Relaxed structures: P63/mmc Zr(0001) on Pnma LaFeO3(110)

6 cells of Zr(0001) on 1 of LaFeO3(110), with [1-100] along [001]; the film is strained by −1.3% and −1.3% in the plane and +0.9% along its normal. The learned potential PET-MAD placed the film on the substrate, for up to three pairs of terminations. DFT then relaxed up to 6 Å on each side of the interface, with the rest of the substrate held and the rest of the film rigid, and the same atoms of each slab alone.

The interface (Fe16La16O48Zr30), relaxed in r2SCAN+rVV10:
110
Lattice="5.5332 0 0 0 9.5853 0 0 0 43.2" pbc="T T F"
O 0.111 7.269 6.501
La 5.381 9.5 6.866
O 3.012 9.464 7.069
O 4.546 2.182 7.2
Fe 2.95 1.549 8.029
Fe 5.515 6.405 8.03
O 1.145 0.706 8.724
O 4.364 5.298 8.945
O 2.365 3.113 9.002
O 1.512 5.967 9.025
La 2.701 8.11 9.01
La 5.481 3.055 9.107
O 5.136 8.032 9.066
O 3.94 0.872 9.517
Fe 2.755 4.779 9.971
Fe 5.526 0.03 10.232
O 1.535 8.691 10.988
O 4.013 3.743 11.204
La 0 6.427 11.19
O 3.12 6.393 11.248
O 0.368 1.65 11.268
O 1.257 4.329 11.285
La 2.771 1.609 11.434
O 4.332 8.885 11.609
Fe 0 3.223 12.373
Fe 2.767 8.016 12.373
O 1.206 7.066 13.175
O 2.353 0.07 13.441
La 2.731 4.914 13.369
O 4.328 2.062 13.473
O 1.561 2.781 13.535
O 5.12 4.773 13.568
La 5.498 9.514 13.639
O 3.972 7.362 13.833
Fe 2.767 1.62 14.635
Fe 0 6.412 14.635
O 1.561 5.463 15.437
La 0.035 3.31 15.63
O 3.972 0.459 15.734
O 0.413 8.052 15.702
O 1.206 1.177 15.796
O 3.18 3.17 15.829
La 2.802 7.911 15.901
O 4.328 5.759 16.094
Fe 0 0.017 16.896
Fe 2.767 4.809 16.896
O 1.206 3.86 17.698
La 2.731 1.707 17.891
O 2.353 6.449 17.963
O 4.328 8.441 17.995
O 5.12 1.567 18.09
O 1.561 9.16 18.058
La 5.498 6.308 18.162
O 3.972 4.156 18.355
Fe 5.52 3.199 19.109
Fe 2.774 7.997 19.141
O 1.44 2.206 20.063
La 0.064 0.049 20.266
O 0.427 4.817 20.28
O 3.996 6.858 20.273
O 1.249 7.534 20.348
O 3.211 9.531 20.308
La 2.825 4.761 20.416
O 4.239 2.656 20.492
Fe 2.851 1.584 21.278
Fe 5.53 6.384 21.56
O 1.554 0.551 22.434
La 0.083 3.224 22.419
La 2.761 8.002 22.386
O 2.46 3.243 22.541
O 4.279 5.185 22.473
O 5.153 8.009 22.53
O 4.421 1.09 22.586
O 1.564 5.946 22.642
Fe 2.773 4.955 23.704
Fe 5.504 9.408 23.719
La 2.88 1.599 24.247
O 0.542 2.136 24.813
O 1.814 8.788 24.935
O 5.332 5.243 25.261
Zr 0.865 6.942 25.771
Zr 0.773 3.704 26.185
Zr 3.513 8.563 26.346
Zr 0.614 0.488 26.428
Zr 3.596 5.379 26.415
Zr 3.485 2.11 27.227
Zr 1.72 5.39 28.854
Zr 4.637 7.014 28.852
Zr 1.799 8.492 28.868
Zr 1.477 2.172 29.103
Zr 4.509 3.943 29.124
Zr 4.501 0.411 29.196
Zr 0.784 0.575 31.636
Zr 3.551 2.172 31.636
Zr 0.784 3.77 31.636
Zr 3.551 5.367 31.636
Zr 0.784 6.965 31.636
Zr 3.551 8.562 31.636
Zr 4.47 0.571 34.253
Zr 1.703 2.169 34.253
Zr 4.47 3.766 34.253
Zr 1.703 5.364 34.253
Zr 4.47 6.961 34.253
Zr 1.703 8.559 34.253
Zr 0.779 0.572 36.699
Zr 3.546 2.17 36.699
Zr 0.779 3.767 36.699
Zr 3.546 5.365 36.699
Zr 0.779 6.962 36.699
Zr 3.546 8.56 36.699

The strained slab of P63/mmc Zr(0001) alone (Zr30), relaxed in r2SCAN+rVV10:
30
Lattice="5.5332 0 0 0 9.5853 0 0 0 24" pbc="T T F"
Zr 3.008 0.983 6.933
Zr 0.242 2.58 6.933
Zr 3.008 4.178 6.933
Zr 0.242 5.775 6.933
Zr 3.008 7.373 6.933
Zr 0.242 8.97 6.933
Zr 4.862 0.983 9.356
Zr 2.096 2.58 9.356
Zr 4.862 4.178 9.356
Zr 2.096 5.775 9.356
Zr 4.862 7.373 9.356
Zr 2.096 8.97 9.356
Zr 3.037 0.987 11.998
Zr 0.27 2.585 11.998
Zr 3.037 4.182 11.998
Zr 0.27 5.78 11.998
Zr 3.037 7.378 11.998
Zr 0.27 8.975 11.998
Zr 4.884 0.984 14.615
Zr 2.117 2.581 14.615
Zr 4.884 4.179 14.615
Zr 2.117 5.777 14.615
Zr 4.884 7.374 14.615
Zr 2.117 8.972 14.615
Zr 3.041 0.985 17.062
Zr 0.275 2.582 17.062
Zr 3.041 4.18 17.062
Zr 0.275 5.777 17.062
Zr 3.041 7.375 17.062
Zr 0.275 8.973 17.062
